Relaxed structures: amorphous SiO2/HfO2 with an oxide layer of 75% W and 25% Cs

Each slab has the added oxide between SiO2 below and HfO2 above. Learned potentials melted, quenched and relaxed it. DFT then relaxed only its middle, for up to 12 steps.

A slab (Cs2Hf24O115Si24W6), relaxed in r2SCAN:
171
Lattice="10.5 0 0 0 10.5 0 0 0 30" pbc="T T F"
O 7.008 1.477 5.002
O 7.602 4.289 5.035
O 7.91 9.407 5.087
O 3.692 1.853 5.202
O 3.615 4.779 5.303
O 8.846 6.849 5.26
O 2.352 7.379 5.378
O 5.194 10.15 5.406
O 0.074 8.82 5.61
Si 6.789 10.482 5.646
O 2.514 9.981 5.704
Si 7.038 2.917 5.772
Si 9.007 8.393 5.813
Si 7.943 5.652 5.907
Si 3.836 0.393 5.956
Si 3.943 3.288 5.957
Si 2.973 6.073 6.125
Si 1.629 8.667 6.098
O 6.534 6.389 6.219
O 5.534 3.272 6.312
O 8.116 2.613 6.938
O 1.665 5.462 6.876
O 4.109 6.675 7.131
O 2.869 3.189 7.186
O 8.678 5.124 7.271
O 6.96 10.434 7.267
O 8.649 8.45 7.411
O 0.127 3.354 7.49
O 3.984 0.674 7.561
Si 5.672 6.67 7.551
Si 1.584 4.051 7.654
O 1.655 8.47 7.724
Si 9.042 3.619 7.786
O 6.181 8.06 8.246
Si 7.398 9.168 8.187
O 5.913 5.393 8.519
Si 3.991 0.317 9.113
Si 2.511 8.096 9.165
O 1.741 4.133 9.251
O 3.572 9.293 9.347
O 8.758 3.601 9.385
O 3.592 6.816 9.532
O 7.89 9.624 9.611
O 5.458 0.625 9.737
O 9.737 6.654 9.807
Si 4.896 5.782 9.863
O 2.948 1.211 9.972
O 1.301 8.152 10.266
O 4.143 4.443 10.366
O 9.07 1.375 10.614
Si 2.543 4.258 10.617
Si 8.409 2.854 10.766
O 6.79 2.646 10.924
Si 8.409 10.434 10.898
O 5.965 6.261 10.98
Si 5.963 1.262 11.147
W 10.082 7.704 11.092
O 1.823 5.473 11.345
O 9.631 9.512 11.412
Si 3.045 1.566 11.547
O 2.426 3.04 11.677
O 7.057 0.212 11.784
O 8.302 7.314 11.832
O 4.621 1.539 12.021
O 8.973 3.567 12.118
Si 6.917 6.588 12.261
O 2.174 0.576 12.452
O 3.328 7.232 12.467
O 0.528 7.184 12.605
Si 1.96 6.372 12.652
O 7.345 5.288 13.15
O 5.905 7.396 13.257
Si 8.599 4.316 13.53
W 4.269 8.176 13.874
Si 2.014 0.044 13.963
O 2.008 5.505 13.991
O 2.507 8.999 14.033
O 4.991 9.728 14.036
O 9.858 5.01 14.241
O 9.015 8.309 14.351
O 0.413 10.389 14.353
O 7.939 3.276 14.655
Cs 4.442 3.761 14.831
O 2.747 0.943 15.049
W 10.314 8.888 15.293
W 0.893 5.064 15.54
O 4.091 7.361 15.454
O 1.214 3.397 15.601
O 0.843 7.421 15.562
O 7.586 0.642 15.775
W 7.971 2.246 16.237
Cs 6.869 8.132 16.332
O 2.311 5.643 16.597
O 9.405 9.277 16.792
O 10.17 5.367 16.941
Hf 2.917 0.626 17.021
O 9.556 2.221 16.992
Hf 2.578 7.653 17.032
O 1.429 9.447 17.007
O 4.409 1.926 17.116
O 3.944 9.266 17.359
O 6.831 2.684 17.545
O 5.885 5.593 17.721
O 1.46 1.548 17.969
O 1.143 7.382 18.488
Hf 0.029 9.13 18.57
O 3.895 7.127 18.715
Hf 5.209 2.035 18.916
Hf 10.393 5.77 18.872
Hf 10.471 2.189 19.031
O 9.152 7.533 18.981
O 9.341 0.478 19.053
O 3.728 0.55 19.069
O 9.326 3.932 19.052
O 4.404 4.029 19.109
O 6.279 0.062 19.343
W 5.141 5.837 19.259
Hf 4.748 9.166 19.259
O 1.416 4.742 19.519
O 6.137 7.703 19.676
O 1.115 9.851 20.034
O 6.802 2.417 20.237
O 6.726 5.452 20.31
Hf 7.933 0.575 20.481
O 1.426 2.28 20.527
Hf 2.857 3.935 20.574
Hf 8.06 3.915 20.587
Hf 7.939 7.363 20.563
Hf 2.505 0.553 20.663
O 4.011 2.216 20.972
O 9.217 2.189 21.022
O 4.037 5.591 20.989
O 9.239 5.762 20.953
O 8.643 9.218 20.994
O 3.928 9.405 21.013
O 2.747 0.49 22.676
O 7.996 0.473 22.676
O 2.747 3.984 22.67
O 7.996 3.974 22.67
O 2.746 7.493 22.673
O 7.996 7.477 22.674
O 0.026 0.484 22.872
O 5.276 0.481 22.869
O 0.026 3.981 22.872
O 5.276 3.981 22.866
O 0.024 7.486 22.873
O 5.276 7.484 22.868
Hf 4.16 2.232 23.155
Hf 9.412 2.231 23.157
Hf 4.164 5.733 23.151
Hf 9.414 5.73 23.157
Hf 4.159 9.234 23.158
Hf 9.41 9.233 23.16
Hf 1.496 0.486 24.263
Hf 6.745 0.476 24.26
Hf 1.501 3.984 24.258
Hf 6.748 3.976 24.256
Hf 1.498 7.487 24.26
Hf 6.747 7.477 24.259
O 2.794 2.239 24.631
O 8.041 2.225 24.628
O 2.797 5.736 24.624
O 8.046 5.721 24.629
O 2.792 9.238 24.633
O 8.041 9.222 24.634
O 0.351 2.236 24.688
O 5.599 2.23 24.683
O 0.356 5.736 24.683
O 5.603 5.73 24.68
O 0.349 9.238 24.689
O 5.598 9.229 24.686

A slab (Cs2Hf24O115Si24W6), relaxed in r2SCAN:
171
Lattice="10.5 0 0 0 10.5 0 0 0 31" pbc="T T F"
O 0.666 5.363 5.392
O 9.705 2.914 5.474
O 4.953 0.424 5.833
O 2.442 7.147 5.762
O 10.183 0.298 5.901
O 7.594 1.298 5.912
O 0.193 8.203 5.998
O 2.316 9.972 5.999
Si 10.303 4.247 6.207
O 4.221 5.457 6.24
Si 0.956 6.766 6.215
Si 9.18 1.547 6.251
O 5.508 2.968 6.368
Si 6.073 1.426 6.515
O 6.653 5.391 6.505
O 4.506 8.368 6.46
Si 0.749 9.684 6.464
Si 3.874 9.891 6.535
O 9.153 5.271 6.666
Si 3.725 6.947 6.698
Si 5.353 4.503 6.885
O 0.578 3.699 7.529
Si 7.882 5.614 7.511
O 9.308 1.839 7.849
O 0.909 6.389 7.814
O 6.154 0.969 8.08
O 0.769 9.697 8.097
O 3.804 10.355 8.099
O 7.91 7.113 8.161
O 3.369 6.848 8.294
O 5.13 4.514 8.506
Si 10.492 2.656 8.624
O 7.689 4.542 8.732
Si 4.909 0.551 9.049
O 1.204 1.643 9.002
Si 2.011 6.292 9
Si 0.752 0.137 9.428
Si 6.317 4.651 9.581
O 4.33 1.934 9.69
O 9.941 3.545 9.85
O 2.204 4.9 9.839
Si 7.678 7.043 9.788
O 6.305 6.2 10.098
O 9.805 0.351 10.166
O 1.727 7.332 10.188
O 5.371 10.125 10.288
O 1.693 9.928 10.533
O 8.902 6.312 10.623
O 6.235 3.539 10.719
O 7.755 8.359 10.746
Si 4.913 2.626 11.033
Si 1.374 8.495 11.215
Si 2.367 4.232 11.327
Si 10.206 3.444 11.442
O 7.525 0.443 11.489
O 1.291 3.036 11.525
Si 9.06 0.758 11.555
O 3.855 3.709 11.576
O 10.318 8.326 11.582
Si 8.913 7.58 11.698
Si 5.973 0.02 11.8
O 9.225 2.312 11.964
O 5.27 1.517 12.12
O 10.064 4.732 12.422
O 2.095 5.227 12.596
Cs 4.863 6.974 12.581
O 2.21 8.372 12.592
O 9.879 0.038 12.789
O 5.745 9.557 12.989
O 8.43 7.285 13.187
Si 0.704 5.257 13.47
O 0.538 6.795 13.895
Si 1.551 8.053 14.055
W 9.697 0.04 14.629
O 8.435 1.216 14.706
O 0.772 9.259 14.682
O 0.652 4.402 14.838
O 6.48 6.706 14.91
O 2.774 7.59 15.048
O 8.654 9.088 15.042
W 8.094 7.203 15.134
Cs 5.627 1.495 15.231
O 9.019 5.679 15.482
O 0.394 1.033 15.637
O 3.518 10.265 15.993
W 3.431 8.623 16.492
W 10.254 4.451 16.569
O 9.271 3.017 16.814
O 7.892 7.681 16.922
O 5.097 8.059 16.933
O 1.206 3.644 17.239
Hf 0.42 1.639 17.529
O 2.397 8.616 17.872
O 9.845 5.526 17.973
O 9.686 0.253 18.094
Hf 6.615 8.45 18.24
O 6.086 10.33 18.18
O 2.233 0.946 18.396
O 2.769 5.915 18.389
O 0.161 2.11 19.584
O 5.279 7.513 19.572
O 7.789 6.96 19.696
O 7.733 1.645 19.837
O 4.297 1.712 19.877
O 0.909 4.497 19.888
O 7.768 9.53 19.87
O 4.085 9.775 19.885
W 2.652 0.405 20.029
Hf 9.413 0.474 20.04
O 7.752 4.48 19.958
W 2.394 5.625 20.015
Hf 9.519 5.722 20.033
O 0.848 6.917 19.972
Hf 6.046 0.534 20.052
O 4.274 4.761 20.073
O 0.965 9.984 20.108
Hf 6.139 5.749 20.315
O 2.897 7.003 21.235
O 2.35 1.724 21.323
Hf 0.638 3.021 21.349
Hf 7.788 2.996 21.39
Hf 4.318 3.121 21.376
Hf 7.852 8.242 21.418
Hf 4.453 8.327 21.36
Hf 0.812 8.374 21.384
O 9.535 7.121 21.565
O 9.487 1.838 21.744
O 6.026 1.955 21.65
O 9.588 4.422 21.75
O 2.509 4.285 21.802
O 2.632 9.543 21.849
O 9.576 9.601 21.773
O 6.03 9.689 21.755
O 6.029 4.392 21.871
O 6.134 7.051 21.852
O 0.807 3.233 23.507
O 4.31 3.23 23.502
O 7.808 3.234 23.501
O 0.815 8.483 23.489
O 4.31 8.482 23.5
O 7.809 8.484 23.492
O 0.813 0.513 23.686
O 4.314 0.509 23.698
O 7.811 0.511 23.693
O 0.815 5.758 23.691
O 4.312 5.758 23.692
O 7.813 5.761 23.69
Hf 2.563 4.643 23.985
Hf 6.063 4.644 23.981
Hf 9.561 4.646 23.986
Hf 2.562 9.895 23.977
Hf 6.063 9.896 23.983
Hf 9.562 9.899 23.971
Hf 0.811 1.978 25.087
Hf 4.313 1.981 25.087
Hf 7.812 1.983 25.085
Hf 0.815 7.235 25.075
Hf 4.314 7.229 25.082
Hf 7.814 7.234 25.078
O 9.564 8.529 25.442
O 2.559 0.832 25.506
O 6.065 0.833 25.514
O 9.564 0.835 25.503
O 2.562 3.275 25.462
O 6.06 3.275 25.456
O 9.556 3.279 25.463
O 2.565 6.084 25.507
O 6.064 6.083 25.506
O 9.564 6.089 25.505
O 2.557 8.527 25.452
O 6.066 8.524 25.455

A slab (Cs2Hf24O115Si24W6), relaxed in r2SCAN:
171
Lattice="10.5 0 0 0 10.5 0 0 0 31" pbc="T T F"
O 9.567 7.525 5.226
O 6.724 8.22 5.205
O 1.742 6.793 5.682
O 4.538 7.1 5.726
Si 8.147 7.855 5.995
Si 5.357 8.448 6.143
Si 0.199 6.823 6.205
O 7.968 3.675 6.375
O 10.166 5.298 6.454
Si 3.17 6.574 6.455
O 4.016 9.436 6.486
O 6.979 1.038 6.667
O 5.403 3.307 6.655
O 3.407 5.007 6.706
O 7.877 6.436 6.839
O 8.493 9.266 6.777
Si 6.842 2.643 7.003
Si 8.683 5.002 7.061
O 6.141 8.973 7.5
Si 7.304 10.127 7.488
Si 4.506 4.257 7.622
O 0.11 7.643 7.607
O 3.148 7.397 7.859
Si 3.329 9.028 7.934
O 1.824 9.548 8.184
O 5.345 5.358 8.535
O 6.963 2.756 8.613
O 3.683 3.305 8.633
O 8.854 4.557 8.634
Si 0.592 8.653 8.771
O 7.638 0.006 9.015
O 4.172 9.455 9.25
O 9.391 1.949 9.26
O 10.077 9.801 9.254
Si 8.339 3.193 9.355
Si 9.034 0.422 9.723
O 0.894 7.632 10.003
Si 5.352 5.786 10.145
Si 3.449 3.488 10.207
O 1.976 4.133 10.433
O 4.604 7.188 10.462
Si 4.24 8.749 10.704
O 4.558 4.527 10.829
O 6.822 6.006 10.816
O 3.449 2.037 10.933
O 7.977 3.412 10.903
O 8.868 0.473 11.314
O 9.308 6.775 11.359
Si 0.374 7.195 11.48
O 5.277 9.647 11.539
O 2.873 8.845 11.553
Si 1.331 4.314 11.903
O 10.313 3.824 11.963
Si 7.872 6.4 12.004
O 1.238 5.941 12.129
Si 8.757 3.658 12.293
O 1.664 0.537 12.411
Si 2.806 1.712 12.398
O 0.481 8.536 12.398
O 6.549 1.141 12.513
Si 8.136 0.881 12.693
Si 1.826 9.413 12.652
Si 5.356 0.106 12.843
O 2.176 3.198 12.845
O 8.122 5.032 12.917
O 7.343 7.636 12.905
O 4.046 1.009 13.217
O 8.664 2.335 13.234
O 8.355 10.093 13.646
Si 7.328 8.868 13.997
O 5.844 9.582 14.021
O 2.312 9.106 14.158
O 3.322 6.588 14.775
O 0.711 7.224 15.411
O 7.737 8.24 15.398
W 2.332 7.773 15.528
Cs 5.485 5.11 16.012
Cs 9.776 4.203 16.36
O 7.409 2.211 16.538
O 3.216 9.214 16.602
O 5.628 7.945 16.736
O 5.546 0.266 17.282
W 7.706 8.291 17.314
O 1.815 2.574 17.363
O 2.503 6.844 17.415
O 4.696 2.623 17.514
W 4.746 9.231 17.604
O 8.938 9.454 17.562
O 8.251 6.699 17.685
W 6.475 2.19 17.987
O 0.142 7.703 18.252
W 3.056 2.603 18.547
O 6.972 3.801 18.692
O 0.467 5.169 18.85
O 6.629 8.869 18.811
O 3.501 4.39 18.879
W 1.395 6.754 18.852
O 3.444 0.898 19.1
O 7.145 1.063 19.193
O 4.059 8.649 19.176
O 2.092 2.945 20.307
O 1.574 8.148 20.3
O 8.927 3.227 20.537
Hf 7.342 9.878 20.536
O 5.292 3.035 20.557
O 8.947 8.486 20.582
O 9.097 0.481 20.662
O 1.981 5.718 20.667
O 5.405 5.655 20.682
O 8.794 5.696 20.669
Hf 3.525 9.869 20.717
O 1.727 0.272 20.794
Hf 7.118 4.317 20.756
Hf 10.493 4.49 20.815
O 5.382 0.079 20.854
Hf 3.729 4.402 20.936
Hf 0.071 9.63 21.08
O 3.681 8.204 21.948
O 6.875 8.248 21.866
Hf 5.402 1.724 22.131
Hf 8.915 1.872 22.125
Hf 8.768 7.105 22.085
Hf 1.901 1.819 22.152
O 0.247 3.013 22.24
Hf 5.381 6.987 22.184
Hf 1.892 7.079 22.172
O 7.118 2.994 22.29
O 3.6 2.979 22.413
O 7.238 0.488 22.513
O 0.123 5.719 22.501
O 0.158 8.231 22.496
O 3.589 0.464 22.581
O 3.602 5.727 22.627
O 7.122 5.753 22.614
O 0.098 0.481 22.675
O 1.874 1.625 24.267
O 5.386 1.626 24.264
O 8.879 1.632 24.264
O 1.883 6.874 24.259
O 5.378 6.877 24.261
O 8.878 6.879 24.258
O 1.88 4.345 24.455
O 5.379 4.347 24.451
O 8.879 4.352 24.459
O 1.877 9.597 24.456
O 5.379 9.599 24.46
O 8.878 9.602 24.455
Hf 0.128 0.217 24.748
Hf 3.628 0.211 24.747
Hf 7.129 0.217 24.749
Hf 0.13 5.464 24.742
Hf 3.629 5.463 24.742
Hf 7.128 5.466 24.741
Hf 1.878 2.878 25.849
Hf 5.38 2.88 25.846
Hf 1.877 8.125 25.845
Hf 5.378 8.126 25.848
Hf 8.877 8.129 25.843
Hf 8.879 2.879 25.85
O 0.126 1.584 26.225
O 3.631 1.583 26.216
O 7.133 1.585 26.224
O 0.131 6.833 26.213
O 3.629 6.83 26.217
O 7.128 6.834 26.216
O 0.13 4.027 26.273
O 3.63 4.024 26.272
O 7.126 4.028 26.27
O 0.127 9.274 26.272
O 3.625 9.273 26.275
O 7.129 9.275 26.273

A slab (Cs2Hf24O115Si24W6), relaxed in r2SCAN:
171
Lattice="10.5 0 0 0 10.5 0 0 0 31" pbc="T T F"
O 8.241 4.316 5.444
O 5.349 4.508 5.576
O 0.232 5.026 5.563
O 10.277 2.437 5.966
O 2.716 5.594 5.977
O 0.695 7.567 6.034
Si 9.689 3.949 6.149
O 0.072 10.287 6.212
Si 6.854 4.629 6.259
O 8.18 1.117 6.406
Si 1.188 6.043 6.381
O 2.595 9.152 6.393
Si 3.985 4.705 6.502
O 5.634 1.477 6.626
O 3.477 3.138 6.741
Si 0.996 9.025 6.7
Si 9.772 1.103 6.764
O 6.851 6.189 6.769
O 5.046 8.304 7.205
Si 7.044 1.832 7.321
Si 4.295 1.884 7.438
O 6.988 3.467 7.41
Si 3.743 9.258 7.542
Si 5.669 6.847 7.708
O 3.729 0.395 7.755
O 9.613 4.097 7.777
O 4.532 5.652 7.753
O 0.929 5.877 7.992
O 0.747 9.041 8.311
O 9.845 1.242 8.415
O 7.288 1.22 8.817
O 4.702 2.615 8.822
Si 10.188 5.199 8.815
O 3.22 8.6 8.935
O 8.946 6.193 9.1
O 6.398 7.083 9.133
Si 1.742 8.363 9.476
O 6.572 4.617 9.589
Si 8.757 1.207 9.756
Si 7.383 6.018 9.825
Si 5.215 3.721 9.918
O 2.008 6.826 10.035
O 3.892 4.679 10.153
O 9.727 2.453 10.27
O 0.08 4.79 10.349
O 9.528 10.367 10.471
Si 3.22 6.032 10.758
O 1.363 9.143 10.817
O 7.765 1.42 11.221
Si 9.824 3.652 11.244
O 4.432 7.028 11.202
O 5.707 3.039 11.317
Si 0.355 10.271 11.338
O 7.091 6.42 11.44
O 1.268 1.116 11.64
O 8.309 3.988 11.77
Si 7.193 2.723 11.916
O 2.465 5.505 12.136
Si 5.626 6.537 12.213
O 0.25 3.369 12.563
Si 1.342 2.2 12.837
O 5.019 5.183 12.89
O 10.496 9.704 12.859
O 2.785 2.919 13.13
O 5.792 7.702 13.399
Cs 9.723 6.615 13.478
O 7.097 2.59 13.564
W 3.158 4.738 13.665
Si 10.322 0.136 14.144
O 8.837 0.7 14.154
O 0.914 1.348 14.194
O 3.649 6.58 14.393
O 1.728 4.955 14.597
Si 7.714 1.7 14.741
O 3.707 9.26 14.692
W 4.745 7.934 14.951
O 4.205 4.091 15.273
O 6.535 0.783 15.358
O 6.318 5.862 15.534
O 0.034 9.652 15.453
O 8.412 2.441 16.024
O 6.079 8.857 15.97
Cs 3.328 1.36 16.237
W 4.952 5.295 16.437
Si 6.68 10.232 16.592
O 4.251 6.969 16.734
O 9.043 7.64 16.822
O 8.274 10.097 17.044
O 8.29 4.917 17.24
W 10.081 9.511 17.233
O 0.395 0.528 17.71
O 2.987 4.374 17.736
O 5.885 0.417 17.804
Hf 8.874 3.05 17.81
O 5.66 4.41 17.806
O 0.739 8.26 17.753
W 8.2 6.552 17.944
O 0.209 4.053 17.984
O 6.63 7.406 18
W 1.736 4.196 18.906
O 7.462 2.952 19.216
O 2.005 2.338 19.319
O 9.496 6.611 19.306
O 9.757 2.134 19.466
O 1.706 6.014 19.47
O 9.788 9.488 19.473
O 4.848 2.4 19.733
O 7.25 5.819 19.659
O 4.622 9.352 19.718
O 7.121 9.374 19.711
O 1.839 9.526 19.71
Hf 5.87 0.515 19.807
O 4.674 5.983 19.765
Hf 0.696 0.725 19.92
Hf 5.893 4.214 19.927
Hf 0.729 7.82 19.858
Hf 5.952 7.696 20.021
O 2.289 4.163 20.843
O 7.427 0.862 21.133
Hf 3.395 2.407 21.146
Hf 8.589 2.56 21.115
Hf 8.522 9.478 21.137
Hf 8.605 5.891 21.215
Hf 3.283 5.986 21.18
Hf 3.261 9.469 21.193
O 2.162 7.677 21.34
O 2.157 0.809 21.384
O 7.421 7.645 21.443
O 7.317 4.158 21.452
O 9.867 4.264 21.545
O 4.673 0.64 21.6
O 9.956 0.653 21.588
O 4.636 4.192 21.642
O 9.976 7.732 21.555
O 4.657 7.701 21.666
O 3.527 2.459 23.275
O 8.777 2.453 23.275
O 3.526 5.954 23.274
O 8.775 5.957 23.274
O 3.525 9.453 23.273
O 8.775 9.455 23.276
O 0.806 2.454 23.471
O 6.055 2.454 23.473
O 0.804 5.95 23.471
O 6.055 5.956 23.47
O 0.802 9.453 23.471
O 6.056 9.455 23.471
Hf 4.943 0.704 23.755
Hf 10.191 0.704 23.757
Hf 4.941 4.205 23.758
Hf 10.191 4.202 23.758
Hf 4.941 7.705 23.757
Hf 10.19 7.701 23.757
Hf 2.279 2.453 24.861
Hf 7.528 2.454 24.861
Hf 2.278 5.951 24.861
Hf 7.527 5.954 24.86
Hf 2.277 9.452 24.858
Hf 7.529 9.454 24.862
O 3.575 0.705 25.226
O 8.826 0.707 25.233
O 3.575 4.207 25.233
O 8.822 4.205 25.23
O 3.576 7.704 25.232
O 8.826 7.704 25.233
O 1.134 0.704 25.284
O 6.383 0.704 25.286
O 1.132 4.202 25.287
O 6.381 4.206 25.285
O 1.134 7.702 25.281
O 6.384 7.706 25.284

A slab (Cs2Hf24O115Si24W6), relaxed in r2SCAN:
171
Lattice="10.5 0 0 0 10.5 0 0 0 31" pbc="T T F"
O 6.974 1.133 5.367
O 4.211 0.313 5.548
O 1.548 0.157 5.592
O 9.504 0.503 5.557
O 8.792 3.213 5.557
Si 8.408 1.641 5.956
O 10.424 8.464 6.085
Si 5.689 0.572 6.218
O 9.564 5.928 6.205
Si 2.854 0.858 6.264
O 3.076 2.492 6.339
Si 0.152 10.073 6.251
Si 8.686 4.574 6.502
O 7.142 5.053 6.484
O 6.045 9.573 6.712
Si 9.586 7.378 6.982
O 4.683 4.481 7.101
O 8.088 7.968 7.082
O 5.433 1.809 7.255
Si 4.251 2.934 7.4
Si 5.97 5.375 7.548
O 8.391 1.663 7.591
O 5.741 6.997 7.627
Si 6.633 8.383 7.625
O 2.651 0.529 7.874
O 0.504 2.255 7.929
O 0.215 10.229 7.886
O 9.149 4.119 7.996
Si 9.465 2.589 8.393
Si 1.196 0.878 8.508
O 10.138 7.206 8.516
O 3.826 2.789 8.94
O 6.43 4.784 8.983
O 6.766 9.087 9.067
O 2.485 6.619 9.164
Si 0.896 6.835 9.377
O 0.386 5.387 9.926
O 9.351 2.5 10.016
O 1.344 0.72 10.086
O 0.947 8.09 10.419
Si 4.117 2.355 10.467
Si 5.774 4.735 10.488
O 4.369 5.507 10.463
Si 7.409 9.068 10.574
Si 3.102 6.44 10.684
O 9.017 8.989 10.719
O 4.572 0.836 10.776
O 5.392 3.235 10.932
O 2.729 2.557 11.325
O 3.609 7.854 11.268
O 6.966 10.446 11.264
O 6.82 7.827 11.421
Si 0.383 5.479 11.534
Si 10.247 8.282 11.489
Si 1.656 1.332 11.55
Si 9.537 2.721 11.631
O 6.675 5.319 11.697
O 2.014 5.777 11.777
O 9.916 6.743 11.912
Si 5.581 0.362 11.97
O 10.191 4.16 12.086
O 0.224 1.74 12.153
O 8.157 2.481 12.387
O 2.296 0.283 12.59
Si 6.596 6.703 12.557
O 0.321 9.086 12.741
Si 4.102 8.242 12.756
O 4.967 9.59 12.753
O 5.84 1.445 13.116
O 5.122 7.037 13.235
Si 1.622 9.636 13.541
O 7.711 6.665 13.727
O 2.797 8.49 13.701
W 6.994 2.726 13.967
O 5.703 3.838 14.3
O 8.332 4.104 14.338
O 0.08 6.17 14.371
Cs 2.791 4.355 14.676
W 8.966 5.743 14.848
O 8.931 9.59 14.823
O 1.101 10.259 14.926
O 7.35 1.837 15.411
Cs 6.104 9.588 16.067
W 10.075 9.787 16.073
O 10.029 4.528 16.241
O 8.665 6.641 16.346
O 0.378 8.202 16.433
O 10.331 1.134 16.907
O 3.49 7.909 16.919
Hf 0.247 6.336 17.294
O 2.383 0.239 17.452
O 8.868 9.649 17.475
O 1.308 3.012 17.582
O 2.091 5.592 17.642
O 5.347 5.924 17.576
O 7.309 3.84 17.742
Hf 9.359 3.417 17.757
W 1.228 1.205 18.244
O 4.512 3.395 18.181
W 4.014 7.119 18.345
O 9.513 5.216 18.608
W 5.899 4.461 18.668
Hf 2.562 4.017 18.884
O 0.186 7.329 19.025
O 5.15 8.294 19.074
O 7.784 1.206 19.234
O 7.739 8.078 19.296
O 0.307 10.441 19.3
O 2.508 1.971 19.547
O 10.157 2.666 19.455
Hf 8.703 9.89 19.46
O 4.046 5.371 19.571
O 2.732 7.394 19.683
O 6.634 5.847 19.878
Hf 8.973 6.683 20.083
O 6.324 3.468 20.281
Hf 1.162 8.538 20.466
O 1.713 4.542 20.635
O 9.678 8.627 20.824
Hf 6.837 1.547 20.937
Hf 6.305 8.193 20.876
O 2.528 9.927 20.898
O 7.029 10.022 20.942
O 8.923 4.897 21.218
Hf 10.212 3.37 21.32
Hf 2.937 1.191 21.397
Hf 3.175 5.999 21.41
O 4.868 1.615 21.736
O 8.464 2.215 21.839
Hf 6.682 5.009 21.801
O 7.709 7.02 21.781
O 4.695 7.453 21.795
O 1.22 2.062 21.923
O 1.471 7.164 21.871
O 4.78 4.928 22.018
O 3.059 3.494 23.517
O 6.57 3.492 23.519
O 10.066 3.494 23.52
O 3.062 8.742 23.511
O 6.571 8.742 23.513
O 10.065 8.743 23.512
O 3.061 0.965 23.711
O 6.567 0.965 23.709
O 10.063 0.966 23.714
O 3.065 6.214 23.712
O 6.563 6.213 23.708
O 10.062 6.213 23.712
Hf 1.312 2.081 24.003
Hf 4.814 2.079 23.995
Hf 8.315 2.083 24.001
Hf 1.312 7.328 23.994
Hf 4.815 7.329 23.996
Hf 8.314 7.33 23.994
Hf 3.062 4.743 25.103
Hf 6.563 4.745 25.102
Hf 10.063 4.743 25.105
Hf 3.062 9.99 25.098
Hf 6.565 9.994 25.098
Hf 10.063 9.991 25.099
O 1.312 0.636 25.529
O 4.814 0.638 25.521
O 8.313 0.64 25.528
O 1.315 3.447 25.479
O 4.81 3.448 25.467
O 8.318 3.448 25.478
O 1.312 5.89 25.526
O 4.815 5.89 25.529
O 8.309 5.892 25.526
O 1.316 8.694 25.468
O 4.814 8.697 25.467
O 8.316 8.697 25.47
